Relaxed structures from a DFT study of interstitial Li at the threading mixed (a+c) dislocation in GaN (P63mc)

They can include metastable forms and reference structures, such as a clean host or a free molecule. Learned potentials proposed many of the starting structures, and made any amorphous part.

The defect in the dipole's cell (Ga336LiN336, charge -1), relaxed in r2SCAN:
673
Lattice="19.2073 -19.3712 2.4399 18.9034 19.3712 -3.2153 0 0 10.3674" pbc="T T T"
N 13.822 11.963 -2.011
N 21.732 9.211 -1.758
N 17.023 11.965 -1.778
N 23.367 11.991 -1.769
N 20.217 11.972 -1.709
N 15.733 14.816 -1.651
N 18.852 14.754 -1.58
N 21.986 14.758 -1.593
Ga 28.048 7.447 -1.522
Ga 13.73 10.103 -1.482
Ga 26.463 10.16 -1.37
N 20.671 17.539 -1.378
N 17.506 17.573 -1.359
Ga 15.317 7.264 -1.342
Ga 26.616 4.719 -1.162
Ga 24.919 7.424 -1.211
Ga 16.929 10.097 -1.213
Ga 23.318 10.155 -1.164
Ga 15.417 12.937 -1.204
Ga 24.962 12.915 -1.166
Ga 18.56 7.338 -1.118
Ga 21.764 7.387 -1.081
Ga 20.141 10.124 -1.113
Ga 18.629 12.89 -1.058
Ga 23.495 4.657 -0.966
Ga 21.812 12.904 -1.05
Ga 28.576 2.084 -0.862
Ga 20.325 4.611 -0.924
Ga 17.3 15.689 -0.896
Ga 20.439 15.673 -0.878
Ga 25.407 1.944 -0.763
Ga 22.262 1.875 -0.679
Ga 19.12 18.455 -0.655
Ga 35.35 0.971 -0.592
Ga 32.193 1.231 -0.625
Ga 19.111 1.826 -0.648
N 32.569 4.774 -0.382
N 7.087 4.65 -0.263
Ga 12.84 0.541 -0.126
Ga 34.164 3.765 -0.115
N 10.361 4.58 -0.09
Ga 9.883 0.846 0.045
N 8.869 7.406 -0.045
Ga 3.583 0.924 0.082
Ga 6.741 0.919 0.062
N 10.545 10.213 0.138
N 29.555 4.8 0.241
Ga 16.765 -3.8 0.297
Ga 5.452 3.704 0.281
N 12.129 7.313 0.261
Ga 8.659 3.672 0.35
N 13.738 4.393 0.439
N 27.985 7.472 0.417
Ga 7.215 6.482 0.465
N 13.771 10.107 0.495
Ga 11.93 3.577 0.579
N 15.347 7.25 0.63
N 26.417 10.184 0.574
N 12.2 -4.775 0.725
Ga 31.185 4.07 0.702
Ga 10.43 6.419 0.668
N 24.895 7.421 0.734
Ga 15.391 -6.593 0.822
N 31.988 -4.589 0.755
N 26.587 4.697 0.779
N 18.575 7.32 0.844
N 16.947 10.1 0.754
N 20.137 10.129 0.844
N 23.294 10.167 0.785
N 15.44 12.947 0.776
N 24.916 12.948 0.783
N 10.649 -7.441 0.883
N 17.118 4.492 0.929
Ga 29.61 6.601 0.867
N 21.762 7.376 0.872
Ga 12.096 9.197 0.923
N 18.622 12.912 0.904
N 21.783 12.929 0.904
Ga 31.461 -6.348 0.974
N 20.346 4.581 1.035
N 23.502 4.635 0.983
N 33.539 -1.691 1.095
N 28.626 2.015 1.09
Ga 13.681 6.282 1.057
Ga 28.027 9.271 1.055
N 17.256 15.729 1.066
N 20.394 15.71 1.077
N 7.567 -7.39 1.244
Ga 13.839 -4.06 1.181
N 25.436 1.908 1.193
Ga 13.807 11.941 1.206
Ga 12.28 -6.587 1.332
N 9.237 -4.669 1.275
N 30.284 -0.531 1.337
N 32.235 1.306 1.316
N 15.983 1.644 1.34
N 19.134 1.782 1.309
N 22.286 1.845 1.276
Ga 26.506 6.535 1.294
Ga 15.317 9.13 1.253
Ga 24.892 9.248 1.344
N 19.081 18.497 1.299
N 35.371 1.021 1.367
Ga 28.192 3.841 1.363
Ga 16.965 6.381 1.426
Ga 18.538 9.184 1.445
Ga 16.994 11.957 1.437
Ga 10.7 -9.245 1.495
N 6.191 -4.609 1.517
Ga 33.379 -3.601 1.49
N 24.156 -0.903 1.534
N 27.251 -0.774 1.459
Ga 23.372 6.485 1.508
Ga 21.735 9.221 1.473
Ga 20.198 11.967 1.519
Ga 23.367 11.989 1.466
N 11.198 -1.986 1.566
N 21.02 -0.957 1.608
Ga 15.567 3.519 1.573
Ga 25.116 3.755 1.637
Ga 20.196 6.445 1.553
Ga 21.956 14.745 1.641
Ga 15.64 14.773 1.59
N 29.158 -3.443 1.684
N 8.07 -1.847 1.7
N 14.74 -1.365 1.692
N 17.861 -1.052 1.696
Ga 18.791 3.65 1.731
Ga 21.979 3.704 1.739
Ga 18.799 14.737 1.652
Ga 9.177 -6.507 1.786
N 26.073 -3.652 1.823
N 4.922 -1.828 1.791
Ga 35.172 -0.862 1.817
N 12.818 0.572 1.803
N 34.142 3.849 1.82
Ga 10.838 -3.824 1.854
N 22.938 -3.704 1.864
Ga 32.097 -0.647 1.874
Ga 27.095 1.079 1.891
Ga 17.474 17.537 1.866
Ga 20.639 17.517 1.85
N 19.818 -3.747 1.977
N 3.61 0.948 2.037
N 6.766 0.945 2.015
N 9.896 0.887 1.996
Ga 20.767 0.915 2.035
Ga 23.922 0.965 1.971
Ga 30.335 1.417 1.954
N 23.076 -14.721 2.138
N 21.599 -6.493 2.147
N 24.792 -6.465 2.102
Ga 28.923 -1.643 2.088
Ga 17.638 0.835 2.083
Ga 33.841 1.991 2.133
N 19.904 -14.725 2.205
N 23.261 -9.231 2.238
N 28.059 -6.409 2.242
N 16.741 -3.883 2.232
Ga 7.788 -3.706 2.151
Ga 25.798 -1.773 2.23
Ga 14.639 0.581 2.242
N 5.477 3.726 2.239
N 21.629 -11.984 2.268
N 24.83 -11.964 2.254
N 20.084 -9.256 2.342
N 26.487 -9.194 2.306
N 18.457 -6.544 2.348
Ga 4.673 -3.688 2.288
Ga 22.651 -1.834 2.305
N 8.689 3.705 2.313
N 16.782 -14.67 2.392
N 18.472 -11.978 2.43
Ga 19.508 -1.882 2.399
Ga 12.867 -1.395 2.403
Ga 9.71 -0.998 2.396
N 7.236 6.495 2.426
Ga 27.81 -4.468 2.501
Ga 16.363 -2.038 2.515
Ga 3.376 -0.918 2.527
Ga 6.537 -0.924 2.475
N 11.959 3.602 2.535
N 31.07 3.773 2.516
Ga 19.623 -18.451 2.564
N 16.933 -9.265 2.609
Ga 21.43 -4.627 2.635
Ga 24.568 -4.584 2.556
N 10.464 6.434 2.634
Ga 21.483 -15.682 2.743
N 15.336 -11.945 2.748
Ga 11.558 1.706 2.725
Ga 8.388 1.826 2.744
Ga 5.223 1.858 2.735
Ga 23.222 -7.373 2.799
Ga 26.443 -7.305 2.843
N 15.333 -6.565 2.76
Ga 18.354 -4.69 2.829
Ga 2.058 1.85 2.763
N 29.548 6.544 2.804
Ga 18.341 -15.682 2.854
Ga 20.063 -12.923 2.945
Ga 23.227 -12.902 2.857
Ga 21.693 -10.156 2.924
Ga 24.876 -10.115 2.899
Ga 20.073 -7.418 2.923
Ga 32.677 4.679 2.864
N 12.128 9.192 2.898
Ga 28.092 -10.096 3.045
N 13.788 -9.245 3.005
N 31.449 -6.395 2.958
N 13.718 -3.778 2.998
Ga 7.104 4.624 2.958
N 13.738 6.29 3.035
N 27.978 9.244 2.995
Ga 18.548 -10.172 3.109
Ga 10.36 4.539 3.123
Ga 16.937 -12.899 3.178
N 12.208 -11.899 3.19
Ga 16.959 -7.449 3.22
Ga 29.7 -7.265 3.192
N 26.451 6.494 3.237
Ga 8.851 7.393 3.171
N 15.354 9.126 3.222
N 13.846 11.956 3.162
N 12.216 -6.528 3.271
Ga 15.303 -4.728 3.317
N 28.096 3.753 3.301
N 24.865 9.233 3.289
Ga 15.413 -10.153 3.441
N 10.643 -9.209 3.436
N 33.337 -3.538 3.431
N 16.995 6.362 3.39
N 18.556 9.179 3.405
N 21.731 9.212 3.425
Ga 10.49 10.203 3.354
N 17.022 11.968 3.404
N 23.365 11.992 3.415
N 15.53 3.518 3.521
Ga 29.7 4.746 3.484
N 20.189 6.423 3.509
N 23.34 6.456 3.457
Ga 12.082 7.298 3.47
N 20.214 11.975 3.475
N 15.617 14.807 3.55
Ga 13.832 -12.814 3.589
N 25.053 3.707 3.582
N 18.81 14.757 3.609
N 21.971 14.759 3.593
Ga 13.838 -7.452 3.665
N 9.116 -6.463 3.729
N 18.758 3.618 3.69
N 21.932 3.663 3.692
Ga 13.763 4.416 3.67
Ga 28.047 7.448 3.662
Ga 13.729 10.096 3.731
Ga 31.838 -4.666 3.786
N 10.739 -3.738 3.789
N 35.141 -0.824 3.772
N 32.09 -0.629 3.817
N 27.032 1.038 3.848
Ga 15.317 7.263 3.846
Ga 26.463 10.161 3.814
N 20.661 17.538 3.806
N 17.487 17.565 3.822
Ga 12.27 -10.115 3.864
N 23.86 0.917 3.927
N 30.277 1.33 3.895
Ga 12.351 -4.73 3.972
N 17.59 0.791 4.032
N 20.714 0.866 3.988
Ga 26.617 4.719 4.021
Ga 24.919 7.424 3.973
Ga 16.931 10.096 3.974
Ga 23.318 10.156 4.02
Ga 15.42 12.913 4.01
Ga 24.961 12.915 4.018
Ga 10.716 -7.421 4.129
N 7.72 -3.655 4.096
N 28.851 -1.636 4.063
N 33.84 2.066 4.084
Ga 17.081 4.545 4.145
Ga 18.56 7.339 4.066
Ga 21.764 7.387 4.103
Ga 20.14 10.125 4.072
Ga 18.626 12.889 4.133
Ga 21.809 12.905 4.136
N 4.618 -3.646 4.238
N 25.737 -1.822 4.191
N 14.6 0.55 4.174
Ga 23.495 4.657 4.217
N 22.591 -1.887 4.259
Ga 33.501 -1.749 4.331
N 12.812 -1.323 4.338
Ga 28.582 2.088 4.322
Ga 20.325 4.611 4.26
Ga 17.24 15.686 4.296
Ga 20.417 15.672 4.308
N 19.452 -1.94 4.353
N 6.48 -0.876 4.43
N 9.651 -0.945 4.355
Ga 25.407 1.945 4.42
N 19.649 -18.418 4.52
Ga 7.592 -7.39 4.486
Ga 9.267 -4.694 4.521
N 24.504 -4.639 4.512
N 27.693 -4.576 4.475
N 16.358 -2.119 4.464
N 3.326 -0.875 4.481
Ga 19.111 1.826 4.536
Ga 22.262 1.875 4.504
Ga 19.109 18.45 4.529
N 21.365 -4.676 4.584
Ga 30.288 -0.536 4.593
Ga 35.346 0.963 4.591
Ga 32.195 1.222 4.552
Ga 15.965 1.721 4.563
N 21.502 -15.659 4.697
Ga 27.228 -0.722 4.69
N 11.495 1.791 4.682
N 2.012 1.891 4.717
N 5.18 1.898 4.69
N 8.35 1.874 4.7
N 18.348 -15.648 4.804
N 23.234 -12.889 4.812
N 23.188 -7.398 4.754
N 26.429 -7.341 4.811
N 18.268 -4.752 4.772
Ga 6.181 -4.623 4.756
Ga 11.146 -2.073 4.801
Ga 21.002 -0.919 4.837
Ga 24.138 -0.87 4.765
N 32.573 4.777 4.801
N 20.055 -12.908 4.894
N 21.673 -10.158 4.875
N 24.876 -10.119 4.857
N 20.02 -7.442 4.87
Ga 8.038 -1.88 4.928
Ga 14.714 -1.283 4.931
Ga 17.845 -0.991 4.92
N 7.086 4.649 4.92
N 28.112 -10.106 5.013
Ga 26.036 -3.622 5.039
Ga 4.892 -1.85 5.021
N 16.909 -12.875 5.12
N 18.509 -10.174 5.053
Ga 22.917 -3.673 5.095
Ga 28.92 -3.278 5.054
Ga 12.84 0.541 5.058
Ga 34.164 3.762 5.068
N 10.36 4.58 5.094
N 8.864 7.403 5.139
N 16.886 -7.482 5.162
N 29.731 -7.286 5.16
Ga 19.808 -3.71 5.212
Ga 9.883 0.846 5.229
Ga 6.741 0.919 5.245
Ga 18.102 -17.511 5.275
Ga 24.771 -6.433 5.331
N 15.179 -4.822 5.253
Ga 3.583 0.925 5.266
N 10.527 10.203 5.327
Ga 19.955 -14.76 5.44
Ga 23.11 -14.747 5.367
N 15.356 -10.169 5.382
Ga 21.598 -6.466 5.378
N 29.553 4.804 5.422
N 12.128 7.315 5.445
N 13.768 -12.847 5.528
Ga 21.659 -11.993 5.502
Ga 24.839 -11.969 5.48
Ga 23.266 -9.217 5.468
Ga 26.471 -9.18 5.525
Ga 28.013 -6.367 5.465
Ga 16.764 -3.8 5.481
Ga 5.451 3.703 5.465
Ga 8.659 3.672 5.534
Ga 16.855 -14.722 5.632
Ga 20.111 -9.246 5.579
N 13.761 -7.488 5.604
Ga 18.478 -6.516 5.589
N 31.668 -4.555 5.647
N 13.738 4.395 5.623
Ga 7.213 6.48 5.65
N 27.984 7.473 5.601
Ga 18.524 -11.997 5.669
N 13.756 10.14 5.693
N 12.206 -10.142 5.802
Ga 11.93 3.579 5.763
N 15.343 7.26 5.815
N 26.416 10.185 5.758
Ga 16.981 -9.275 5.851
N 12.198 -4.775 5.909
Ga 31.186 4.081 5.88
Ga 10.429 6.421 5.851
N 24.894 7.423 5.918
N 16.943 10.108 5.937
Ga 15.403 -11.981 5.99
Ga 15.391 -6.593 6.006
N 26.586 4.7 5.962
N 18.573 7.323 6.028
N 20.134 10.131 6.028
N 23.292 10.168 5.969
N 24.914 12.948 5.967
N 15.415 12.955 5.971
N 10.649 -7.441 6.067
Ga 31.417 -6.454 6.07
N 17.116 4.496 6.113
Ga 29.609 6.604 6.052
N 21.76 7.378 6.055
Ga 12.093 9.204 6.106
N 18.611 12.912 6.09
N 21.779 12.929 6.088
Ga 13.846 -9.277 6.249
N 20.344 4.583 6.218
N 23.499 4.638 6.166
Ga 13.68 6.286 6.241
Ga 28.027 9.272 6.239
N 17.225 15.73 6.245
N 33.498 -1.716 6.282
N 28.625 2.02 6.273
N 20.383 15.71 6.259
Ga 12.277 -11.939 6.434
N 7.566 -7.389 6.428
Ga 13.838 -4.06 6.365
N 25.43 1.914 6.373
Ga 15.302 9.153 6.434
Ga 13.706 12.05 6.377
Ga 12.279 -6.587 6.516
N 9.235 -4.668 6.46
N 30.275 -0.53 6.518
N 35.363 1.011 6.549
N 32.234 1.306 6.494
N 15.982 1.646 6.524
N 19.132 1.783 6.493
N 22.284 1.847 6.459
Ga 28.191 3.847 6.547
Ga 26.505 6.537 6.478
Ga 24.891 9.249 6.527
N 19.079 18.496 6.482
Ga 33.208 -3.63 6.638
N 27.236 -0.756 6.628
Ga 16.961 6.387 6.609
Ga 18.532 9.189 6.629
Ga 16.971 11.966 6.626
Ga 23.364 11.989 6.65
Ga 10.7 -9.244 6.679
N 6.186 -4.608 6.702
N 11.197 -1.985 6.75
N 24.149 -0.899 6.716
Ga 20.193 6.448 6.737
Ga 23.371 6.487 6.692
Ga 21.733 9.223 6.657
Ga 20.191 11.97 6.703
N 21.017 -0.955 6.791
Ga 15.566 3.521 6.756
Ga 25.114 3.76 6.821
Ga 18.776 14.741 6.83
Ga 21.949 14.746 6.823
Ga 15.559 14.795 6.763
N 29.002 -3.368 6.879
N 8.068 -1.847 6.884
N 14.739 -1.365 6.876
N 17.86 -1.051 6.88
Ga 18.79 3.652 6.914
Ga 21.977 3.706 6.923
Ga 9.176 -6.506 6.97
Ga 10.836 -3.823 7.038
N 22.927 -3.702 7.046
N 26.038 -3.647 6.992
N 4.918 -1.828 6.975
Ga 35.152 -0.876 6.997
N 12.817 0.573 6.987
N 34.142 3.847 7.003
Ga 17.471 17.534 7.047
Ga 20.636 17.516 7.032
Ga 32.087 -0.631 7.067
Ga 27.086 1.095 7.079
Ga 30.34 1.445 7.142
N 18.057 -17.463 7.229
Li 30.515 -4.386 7.194
N 19.814 -3.747 7.161
N 3.608 0.947 7.221
N 6.765 0.945 7.199
N 9.895 0.887 7.18
Ga 20.765 0.917 7.219
Ga 23.919 0.969 7.157
N 23.075 -14.721 7.322
N 21.596 -6.493 7.331
N 24.786 -6.462 7.289
Ga 7.785 -3.706 7.335
Ga 28.895 -1.554 7.346
Ga 17.637 0.836 7.266
Ga 33.84 1.989 7.318
N 19.904 -14.726 7.389
N 24.829 -11.964 7.438
N 23.259 -9.231 7.422
N 28.044 -6.381 7.424
N 16.739 -3.883 7.416
Ga 25.788 -1.763 7.417
Ga 14.638 0.581 7.425
N 5.477 3.726 7.423
N 21.628 -11.985 7.452
N 20.084 -9.256 7.526
N 26.485 -9.192 7.488
N 18.456 -6.544 7.532
Ga 4.665 -3.688 7.472
Ga 22.646 -1.831 7.491
N 8.688 3.706 7.496
N 16.781 -14.671 7.575
N 18.472 -11.979 7.614
Ga 19.506 -1.882 7.583
Ga 12.866 -1.394 7.587
Ga 9.708 -0.998 7.58
N 7.238 6.498 7.611
Ga 19.623 -18.451 7.749
Ga 16.362 -2.037 7.699
Ga 3.37 -0.919 7.711
Ga 6.535 -0.924 7.659
N 11.958 3.602 7.719
N 31.067 3.769 7.691
N 16.933 -9.264 7.792
Ga 21.424 -4.627 7.82
Ga 24.547 -4.582 7.753
Ga 27.706 -4.467 7.75
N 10.464 6.435 7.818
Ga 21.483 -15.682 7.927
N 15.338 -11.944 7.932
N 15.332 -6.565 7.944
Ga 11.557 1.707 7.909
Ga 2.055 1.848 7.947
Ga 8.387 1.826 7.927
Ga 5.221 1.858 7.919
Ga 18.34 -15.684 8.038
Ga 23.226 -12.902 8.042
Ga 23.219 -7.374 7.985
Ga 26.441 -7.306 8.03
N 31.385 -6.365 8.007
Ga 18.352 -4.69 8.013
Ga 32.675 4.674 8.048
N 29.549 6.542 7.989
Ga 20.063 -12.924 8.129
Ga 21.692 -10.156 8.109
Ga 24.875 -10.114 8.083
Ga 20.072 -7.418 8.107
Ga 7.104 4.626 8.142
N 12.128 9.189 8.08
Ga 28.086 -10.099 8.236
N 13.788 -9.245 8.189
N 13.717 -3.778 8.183
N 13.737 6.29 8.219
N 27.978 9.243 8.179
Ga 18.547 -10.173 8.293
Ga 10.36 4.54 8.306
Ga 16.937 -12.9 8.362
N 12.209 -11.899 8.374
Ga 16.959 -7.449 8.404
Ga 29.735 -7.258 8.379
N 26.451 6.494 8.42
Ga 8.856 7.4 8.355
N 15.356 9.125 8.403
N 12.216 -6.528 8.455
Ga 15.302 -4.728 8.501
N 28.095 3.755 8.484
N 24.866 9.233 8.473
Ga 10.507 10.229 8.53
Ga 15.413 -10.153 8.625
N 10.643 -9.208 8.62
N 33.251 -3.509 8.614
N 16.995 6.362 8.573
N 23.34 6.456 8.64
N 18.556 9.179 8.589
N 15.53 3.518 8.704
Ga 29.7 4.743 8.67
N 20.189 6.423 8.693
Ga 12.081 7.299 8.653
Ga 13.834 -12.812 8.774
Ga 13.838 -7.452 8.849
N 25.052 3.709 8.766
N 9.115 -6.463 8.912
N 35.151 -0.809 8.95
N 18.758 3.618 8.873
N 21.932 3.664 8.876
Ga 13.762 4.417 8.853
Ga 12.27 -10.114 9.047
N 10.738 -3.738 8.972
N 32.092 -0.608 9.007
N 27.025 1.039 9.033
N 23.858 0.918 9.111
N 30.279 1.345 9.081
Ga 12.35 -4.73 9.155
N 17.59 0.791 9.216
N 20.713 0.867 9.172
Ga 10.716 -7.421 9.312
N 7.718 -3.655 9.28
N 28.832 -1.61 9.272
N 33.841 2.071 9.27
Ga 17.08 4.545 9.327
Ga 31.539 -4.118 9.408
N 4.614 -3.647 9.421
N 22.591 -1.885 9.444
N 25.735 -1.819 9.372
N 14.6 0.55 9.358
N 19.452 -1.939 9.537
Ga 33.517 -1.723 9.501
N 12.812 -1.323 9.521
N 9.65 -0.945 9.539
N 16.358 -2.119 9.648
N 6.479 -0.876 9.614
N 19.644 -18.423 9.704
Ga 7.591 -7.389 9.67
Ga 9.266 -4.693 9.704
N 24.524 -4.625 9.705
N 27.707 -4.546 9.697
N 3.325 -0.876 9.664
Ga 15.964 1.721 9.747
N 21.371 -4.673 9.769
Ga 30.279 -0.53 9.779
N 21.501 -15.66 9.88
N 23.194 -7.394 9.939
Ga 6.179 -4.623 9.939
Ga 24.143 -0.872 9.948
Ga 27.237 -0.739 9.886
N 11.495 1.791 9.866
N 2.012 1.89 9.9
N 5.18 1.898 9.873
N 8.35 1.874 9.883
N 18.346 -15.652 9.987
N 23.235 -12.888 9.996
N 24.88 -10.116 10.041
N 26.442 -7.336 9.995
N 18.27 -4.751 9.956
Ga 11.146 -2.073 9.984
Ga 21.003 -0.919 10.021
N 20.055 -12.908 10.078
N 21.675 -10.156 10.059
N 20.023 -7.441 10.054
Ga 29.247 -3.418 10.129
Ga 8.037 -1.88 10.111
Ga 14.714 -1.283 10.114
Ga 17.845 -0.991 10.103
N 18.51 -10.174 10.237
N 28.12 -10.095 10.203
Ga 26.087 -3.612 10.241
Ga 4.89 -1.85 10.204
N 16.909 -12.876 10.303
N 16.887 -7.482 10.346
Ga 22.929 -3.672 10.279
N 29.775 -7.247 10.365
N 15.18 -4.822 10.437
Ga 19.811 -3.709 10.396
Ga 18.097 -17.516 10.457
Ga 24.783 -6.425 10.51
Ga 19.954 -14.761 10.623
Ga 23.11 -14.747 10.551
N 15.356 -10.17 10.566
Ga 21.602 -6.465 10.562
Ga 28.036 -6.345 10.637
N 13.768 -12.85 10.713
Ga 21.659 -11.993 10.685
Ga 24.84 -11.967 10.664
Ga 23.27 -9.214 10.651
Ga 26.476 -9.173 10.71
Ga 16.855 -14.723 10.815
Ga 20.112 -9.246 10.763
N 13.762 -7.488 10.788
Ga 18.48 -6.516 10.772
Ga 18.524 -11.997 10.853
N 12.207 -10.143 10.986
Ga 16.981 -9.276 11.034
Ga 15.403 -11.982 11.174
Ga 13.846 -9.278 11.433
Ga 12.278 -11.94 11.617
N 18.06 -17.459 12.411
